Relaxed structures: GaAs0.75P0.25/Al0.125Ga0.875As on GaAs(001)

Each layer is strained to the substrate's lattice, and an alloy is one quasirandom cell.

A superlattice of the two layers (Al4As42Ga44P6), relaxed in r2SCAN:
96
Lattice="7.9917 0 0 0 7.9917 0 0 0 33.5944" pbc="T T T"
Ga 3.993 0 0.672
Ga 4.037 3.997 0.707
Ga 7.951 4.009 0.728
Ga 0.004 7.981 0.691
As 2.008 4.006 2.096
P 5.983 4.006 2.074
As 2.008 7.982 2.099
As 5.984 7.985 2.076
Ga 5.989 2.045 3.42
Ga 2.002 2.001 3.49
Ga 2.048 5.99 3.527
Ga 5.947 5.95 3.455
As 4.021 2.005 4.863
As 7.966 2.007 4.856
P 4.024 5.986 4.862
As 7.968 5.986 4.852
Ga 4.046 4.041 6.234
Ga 4.052 7.946 6.225
Ga 7.941 4 6.267
Ga 7.934 7.989 6.251
As 2.004 4.005 7.604
P 5.987 4.003 7.609
As 2.002 7.984 7.603
P 5.988 7.984 7.606
Ga 5.988 1.997 8.922
Ga 5.994 5.995 8.931
Ga 2.003 2.005 9.002
Ga 1.996 5.988 9.018
As 4.021 2.004 10.375
As 7.967 2.006 10.38
As 4.022 5.988 10.378
As 7.965 5.987 10.381
Ga 4.011 0.001 11.77
Ga 4.053 3.995 11.796
Ga 7.934 4.004 11.814
Ga 7.978 7.986 11.779
As 2.008 4.003 13.158
P 5.983 4.004 13.185
As 2.005 7.984 13.166
As 5.987 7.985 13.194
Ga 5.991 2.048 14.534
Ga 1.999 2.004 14.554
Ga 5.946 5.945 14.572
Ga 2.047 5.988 14.589
P 3.999 5.984 15.949
As 7.989 5.986 15.945
As 4 2.007 15.954
As 7.986 2.005 15.953
Ga 3.993 4.043 17.328
Ga 4.004 7.944 17.313
Al 7.981 7.984 17.347
Ga 0.002 4.002 17.362
As 2.004 7.982 18.736
As 2.007 4.005 18.758
As 5.984 4.003 18.756
As 5.985 7.982 18.753
Ga 2.01 1.993 20.155
Al 5.982 1.996 20.156
Ga 2 5.998 20.172
Ga 5.991 5.992 20.174
As 3.997 1.997 21.579
As 7.991 1.996 21.558
As 0.001 5.995 21.58
As 3.995 5.995 21.585
Ga 0.002 0.004 22.987
Ga 3.994 0.001 22.993
Ga 0.002 3.991 22.984
Ga 3.994 3.994 22.991
As 1.997 0 24.403
As 5.995 0.001 24.402
As 1.998 3.995 24.401
As 5.994 3.994 24.4
Ga 1.998 1.999 25.814
Ga 5.995 1.998 25.815
Ga 1.998 5.992 25.812
Ga 5.995 5.993 25.813
As 0.002 1.994 27.229
As 3.995 1.997 27.228
As 0.003 5.996 27.227
As 3.994 5.995 27.227
Ga 3.992 0 28.646
Ga 0.001 3.997 28.634
Ga 3.996 3.996 28.639
Al 0.004 7.99 28.642
As 5.998 0.004 30.05
As 1.996 3.993 30.05
As 5.996 3.991 30.049
As 1.995 0.002 30.069
Ga 1.995 2.009 31.484
Al 5.999 1.997 31.466
Ga 1.999 5.982 31.471
Ga 5.994 5.993 31.454
As 4.005 2.009 32.875
As 7.985 2.008 32.899
As 4.003 5.984 32.872
As 7.986 5.985 32.876
